Relaxed structures from a DFT study of atomic H adsorbed on Rh(111) precovered with 7.9 CO per nm²

They can include metastable forms and reference structures, such as a clean host or a free molecule. Learned potentials proposed many of the starting structures, and made any amorphous part.

A slab (C8HO8Rh64), relaxed in rev-vdW-DF2 with the first 32 atoms held:
81
Lattice="10.7803 0 0 -5.3901 9.336 0 0 0 22.5" pbc="T T F"
Rh 0 1.556 6
Rh 2.695 1.556 6
Rh 5.39 1.556 6
Rh 8.085 1.556 6
Rh -1.347 3.89 6
Rh 1.347 3.89 6
Rh 4.043 3.89 6
Rh 6.738 3.89 6
Rh -2.695 6.224 6
Rh 0 6.224 6
Rh 2.695 6.224 6
Rh 5.39 6.224 6
Rh -4.043 8.558 6
Rh -1.348 8.558 6
Rh 1.348 8.558 6
Rh 4.043 8.558 6
Rh 1.347 0.778 8.2
Rh 4.043 0.778 8.2
Rh 6.738 0.778 8.2
Rh 9.433 0.778 8.2
Rh 0 3.112 8.2
Rh 2.695 3.112 8.2
Rh 5.39 3.112 8.2
Rh 8.085 3.112 8.2
Rh -1.347 5.446 8.2
Rh 1.347 5.446 8.2
Rh 4.043 5.446 8.2
Rh 6.738 5.446 8.2
Rh -2.695 7.78 8.2
Rh 0 7.78 8.2
Rh 2.695 7.78 8.2
Rh 5.39 7.78 8.2
Rh 2.698 0.004 10.368
Rh 5.38 0.002 10.364
Rh 8.084 0.001 10.363
Rh 10.774 0.002 10.37
Rh 1.35 2.336 10.369
Rh 4.024 2.329 10.397
Rh 6.733 2.337 10.36
Rh 9.43 2.334 10.367
Rh 0.002 4.67 10.362
Rh 2.685 4.67 10.363
Rh 5.387 4.663 10.36
Rh 8.076 4.669 10.37
Rh -1.346 7.003 10.364
Rh 1.343 7.004 10.372
Rh 4.044 7.003 10.361
Rh 6.729 7.007 10.364
Rh -0.017 1.58 12.631
Rh 8.087 1.585 12.574
Rh 1.361 3.905 12.576
Rh 6.685 3.873 12.57
Rh -0.046 6.21 12.565
Rh 5.409 6.225 12.578
Rh -4.036 8.549 12.626
Rh 3.995 8.538 12.586
Rh -1.337 8.579 12.575
Rh 2.644 1.538 12.666
Rh 5.397 1.562 12.662
Rh -1.356 3.907 12.657
Rh 4.039 3.906 12.664
Rh -2.696 6.223 12.662
Rh 2.688 6.237 12.653
Rh 1.343 8.56 12.661
H 5.362 9.328 13.546
C 9.387 2.361 14.03
C 6.726 6.966 14.031
C 5.423 3.142 14.078
C 2.66 4.704 14.05
C -1.328 5.461 14.079
C 2.727 7.817 14.092
C 0.005 9.306 14.054
C 2.434 1.427 14.509
O 9.343 2.253 15.204
O 2.552 4.633 15.223
O -1.223 5.526 15.249
O 6.613 6.987 15.206
O -0.118 9.25 15.226
O 5.501 3.191 15.252
O 2.788 7.848 15.266
O 2.325 1.366 15.65

A slab (C8HO8Rh64), relaxed in rev-vdW-DF2 with the first 32 atoms held:
81
Lattice="10.7803 0 0 -5.3901 9.336 0 0 0 22.5" pbc="T T F"
Rh 0 1.556 6
Rh 2.695 1.556 6
Rh 5.39 1.556 6
Rh 8.085 1.556 6
Rh -1.347 3.89 6
Rh 1.347 3.89 6
Rh 4.043 3.89 6
Rh 6.738 3.89 6
Rh -2.695 6.224 6
Rh 0 6.224 6
Rh 2.695 6.224 6
Rh 5.39 6.224 6
Rh -4.043 8.558 6
Rh -1.348 8.558 6
Rh 1.348 8.558 6
Rh 4.043 8.558 6
Rh 1.347 0.778 8.2
Rh 4.043 0.778 8.2
Rh 6.738 0.778 8.2
Rh 9.433 0.778 8.2
Rh 0 3.112 8.2
Rh 2.695 3.112 8.2
Rh 5.39 3.112 8.2
Rh 8.085 3.112 8.2
Rh -1.347 5.446 8.2
Rh 1.347 5.446 8.2
Rh 4.043 5.446 8.2
Rh 6.738 5.446 8.2
Rh -2.695 7.78 8.2
Rh 0 7.78 8.2
Rh 2.695 7.78 8.2
Rh 5.39 7.78 8.2
Rh 2.705 0 10.377
Rh 5.38 0 10.38
Rh 8.082 0 10.367
Rh 10.775 0.001 10.359
Rh 1.359 2.339 10.36
Rh 4.039 2.34 10.364
Rh 6.721 2.339 10.368
Rh 9.419 2.335 10.364
Rh 0 4.671 10.363
Rh 2.684 4.663 10.39
Rh 5.396 4.66 10.388
Rh 8.079 4.67 10.361
Rh -1.351 7.013 10.379
Rh 1.342 7.008 10.362
Rh 4.036 6.995 10.359
Rh 6.727 7.006 10.36
Rh -1.36 3.934 12.517
Rh -0.001 1.552 12.588
Rh 2.664 1.552 12.582
Rh 5.373 1.568 12.597
Rh 8.095 1.555 12.642
Rh 4.034 3.909 12.636
Rh -2.7 6.215 12.582
Rh -0.017 6.217 12.585
Rh 2.696 6.231 12.647
Rh 5.363 6.224 12.639
Rh 1.337 8.543 12.603
Rh -4.052 8.569 12.593
Rh 4.045 8.592 12.567
Rh 1.281 3.865 12.663
Rh 6.792 3.873 12.674
Rh -1.369 8.553 12.676
H 6.71 0.791 13.598
C 9.508 0.737 14.014
C 4.037 2.363 14.002
C 1.374 7.035 14.022
C 6.685 7.036 13.991
C 4.017 5.486 14.1
C 1.006 3.703 14.489
C 7.045 3.77 14.506
C -1.382 8.557 14.526
O 9.519 0.729 15.196
O 3.987 2.283 15.181
O 1.265 7.009 15.199
O -4.002 7.055 15.17
O 4.025 5.467 15.276
O 0.855 3.622 15.626
O 7.188 3.714 15.646
O -1.379 8.564 15.674

A slab (C8HO8Rh64), relaxed in rev-vdW-DF2 with the first 32 atoms held:
81
Lattice="10.7803 0 0 -5.3901 9.336 0 0 0 22.5" pbc="T T F"
Rh 0 1.556 6
Rh 2.695 1.556 6
Rh 5.39 1.556 6
Rh 8.085 1.556 6
Rh -1.347 3.89 6
Rh 1.347 3.89 6
Rh 4.043 3.89 6
Rh 6.738 3.89 6
Rh -2.695 6.224 6
Rh 0 6.224 6
Rh 2.695 6.224 6
Rh 5.39 6.224 6
Rh -4.043 8.558 6
Rh -1.348 8.558 6
Rh 1.348 8.558 6
Rh 4.043 8.558 6
Rh 1.347 0.778 8.2
Rh 4.043 0.778 8.2
Rh 6.738 0.778 8.2
Rh 9.433 0.778 8.2
Rh 0 3.112 8.2
Rh 2.695 3.112 8.2
Rh 5.39 3.112 8.2
Rh 8.085 3.112 8.2
Rh -1.347 5.446 8.2
Rh 1.347 5.446 8.2
Rh 4.043 5.446 8.2
Rh 6.738 5.446 8.2
Rh -2.695 7.78 8.2
Rh 0 7.78 8.2
Rh 2.695 7.78 8.2
Rh 5.39 7.78 8.2
Rh 2.698 0.001 10.37
Rh 5.381 0.002 10.362
Rh 10.769 0.001 10.366
Rh 1.349 2.338 10.371
Rh 4.024 2.329 10.396
Rh 6.73 2.334 10.36
Rh 9.428 2.336 10.368
Rh 0.009 4.669 10.36
Rh 2.685 4.671 10.362
Rh 5.383 4.663 10.361
Rh 8.073 4.668 10.351
Rh -1.345 7.012 10.361
Rh 1.329 6.997 10.399
Rh 4.035 7.003 10.36
Rh 6.733 7.004 10.368
Rh 2.689 9.331 10.359
Rh -0.018 1.575 12.637
Rh 8.084 1.579 12.581
Rh -1.365 3.909 12.577
Rh 1.351 3.907 12.571
Rh 6.707 3.881 12.568
Rh -2.7 6.216 12.586
Rh 5.404 6.226 12.579
Rh 3.992 8.538 12.59
Rh -4.041 8.554 12.631
Rh -1.342 8.573 12.572
Rh 2.643 1.538 12.662
Rh 5.394 1.567 12.658
Rh 4.042 3.902 12.664
Rh -0.06 6.202 12.669
Rh 2.698 6.235 12.654
Rh 1.345 8.569 12.661
H 5.366 9.331 13.559
C 9.381 2.388 13.984
C 2.701 4.692 14.048
C 6.747 6.952 13.985
C 5.406 0.018 14.052
C 5.429 3.155 14.073
C 2.739 7.826 14.093
C 2.423 1.426 14.503
C -0.374 6.037 14.493
O 9.35 2.403 15.167
O 5.521 3.206 15.246
O 2.573 4.623 15.22
O 6.737 6.926 15.168
O -0.114 9.282 15.223
O 2.783 7.847 15.269
O 2.311 1.367 15.644
O -0.532 5.952 15.627

A slab (C8HO8Rh64), relaxed in rev-vdW-DF2 with the first 32 atoms held:
81
Lattice="10.7803 0 0 -5.3901 9.336 0 0 0 22.5" pbc="T T F"
Rh 0 1.556 6
Rh 2.695 1.556 6
Rh 5.39 1.556 6
Rh 8.085 1.556 6
Rh -1.347 3.89 6
Rh 1.347 3.89 6
Rh 4.043 3.89 6
Rh 6.738 3.89 6
Rh -2.695 6.224 6
Rh 0 6.224 6
Rh 2.695 6.224 6
Rh 5.39 6.224 6
Rh -4.043 8.558 6
Rh -1.348 8.558 6
Rh 1.348 8.558 6
Rh 4.043 8.558 6
Rh 1.347 0.778 8.2
Rh 4.043 0.778 8.2
Rh 6.738 0.778 8.2
Rh 9.433 0.778 8.2
Rh 0 3.112 8.2
Rh 2.695 3.112 8.2
Rh 5.39 3.112 8.2
Rh 8.085 3.112 8.2
Rh -1.347 5.446 8.2
Rh 1.347 5.446 8.2
Rh 4.043 5.446 8.2
Rh 6.738 5.446 8.2
Rh -2.695 7.78 8.2
Rh 0 7.78 8.2
Rh 2.695 7.78 8.2
Rh 5.39 7.78 8.2
Rh 5.386 0.002 10.358
Rh 8.081 0.007 10.37
Rh 10.774 0.004 10.368
Rh 1.351 2.332 10.361
Rh 4.039 2.341 10.366
Rh 6.731 2.339 10.368
Rh 9.425 2.338 10.363
Rh -0.008 4.672 10.363
Rh 2.689 4.671 10.368
Rh 5.384 4.68 10.383
Rh 8.082 4.67 10.362
Rh -1.356 7.005 10.369
Rh 1.339 7.002 10.37
Rh 4.035 7.006 10.365
Rh 6.724 7 10.383
Rh -2.703 9.335 10.366
Rh 2.651 1.581 12.579
Rh 8.115 1.56 12.577
Rh -1.398 3.918 12.581
Rh 4.065 3.882 12.579
Rh 0.011 6.195 12.577
Rh 2.673 6.209 12.621
Rh -4.026 8.542 12.579
Rh 1.298 8.586 12.594
Rh 4.044 8.584 12.62
Rh -0.01 1.567 12.655
Rh 5.376 1.562 12.654
Rh 1.333 3.892 12.656
Rh 6.723 3.885 12.658
Rh -2.699 6.238 12.658
Rh 5.338 6.253 12.669
Rh -1.361 8.565 12.654
H 2.678 7.791 13.553
C 9.427 0.828 14.054
C 1.378 2.317 14.06
C 5.348 3.076 14.075
C -2.655 4.642 14.056
C 1.302 5.424 14.055
C -2.689 7.832 14.075
C 0.042 9.306 14.074
C 5.105 6.384 14.507
O 9.317 0.803 15.227
O 1.469 2.264 15.234
O 5.25 3.151 15.246
O -2.592 4.606 15.233
O 1.268 5.532 15.228
O -2.802 7.878 15.246
O 0.089 9.279 15.25
O 4.983 6.452 15.647

A slab (C8HO8Rh64), relaxed in rev-vdW-DF2 with the first 32 atoms held:
81
Lattice="10.7803 0 0 -5.3901 9.336 0 0 0 22.5" pbc="T T F"
Rh 0 1.556 6
Rh 2.695 1.556 6
Rh 5.39 1.556 6
Rh 8.085 1.556 6
Rh -1.347 3.89 6
Rh 1.347 3.89 6
Rh 4.043 3.89 6
Rh 6.738 3.89 6
Rh -2.695 6.224 6
Rh 0 6.224 6
Rh 2.695 6.224 6
Rh 5.39 6.224 6
Rh -4.043 8.558 6
Rh -1.348 8.558 6
Rh 1.348 8.558 6
Rh 4.043 8.558 6
Rh 1.347 0.778 8.2
Rh 4.043 0.778 8.2
Rh 6.738 0.778 8.2
Rh 9.433 0.778 8.2
Rh 0 3.112 8.2
Rh 2.695 3.112 8.2
Rh 5.39 3.112 8.2
Rh 8.085 3.112 8.2
Rh -1.347 5.446 8.2
Rh 1.347 5.446 8.2
Rh 4.043 5.446 8.2
Rh 6.738 5.446 8.2
Rh -2.695 7.78 8.2
Rh 0 7.78 8.2
Rh 2.695 7.78 8.2
Rh 5.39 7.78 8.2
Rh 5.386 0.003 10.359
Rh 8.08 0.007 10.37
Rh 10.774 0.004 10.369
Rh 1.351 2.332 10.361
Rh 4.039 2.342 10.367
Rh 6.731 2.34 10.369
Rh 9.425 2.339 10.363
Rh -0.008 4.672 10.363
Rh 2.689 4.672 10.369
Rh 5.384 4.68 10.384
Rh 8.082 4.67 10.363
Rh -1.356 7.005 10.369
Rh 1.339 7.003 10.37
Rh 4.035 7.006 10.365
Rh 6.724 7.001 10.383
Rh -2.703 9.335 10.367
Rh 2.652 1.581 12.579
Rh 8.115 1.56 12.577
Rh -1.397 3.919 12.581
Rh 4.065 3.883 12.58
Rh 0.011 6.196 12.577
Rh 2.673 6.209 12.621
Rh -4.025 8.542 12.58
Rh 1.298 8.586 12.594
Rh 4.044 8.584 12.621
Rh -0.009 1.567 12.656
Rh 5.377 1.563 12.654
Rh 1.334 3.892 12.656
Rh 6.724 3.885 12.658
Rh -2.698 6.238 12.658
Rh 5.338 6.254 12.668
Rh -1.36 8.566 12.654
H 2.675 7.792 13.552
C 9.428 0.828 14.055
C 1.38 2.315 14.06
C 5.35 3.083 14.075
C -2.652 4.643 14.057
C 1.302 5.425 14.055
C -2.69 7.831 14.075
C 0.049 9.308 14.074
C 5.104 6.391 14.506
O 9.318 0.803 15.228
O 1.469 2.263 15.235
O 5.254 3.156 15.246
O -2.59 4.608 15.234
O 1.268 5.532 15.228
O -2.801 7.876 15.246
O 0.094 9.281 15.25
O 4.981 6.462 15.645
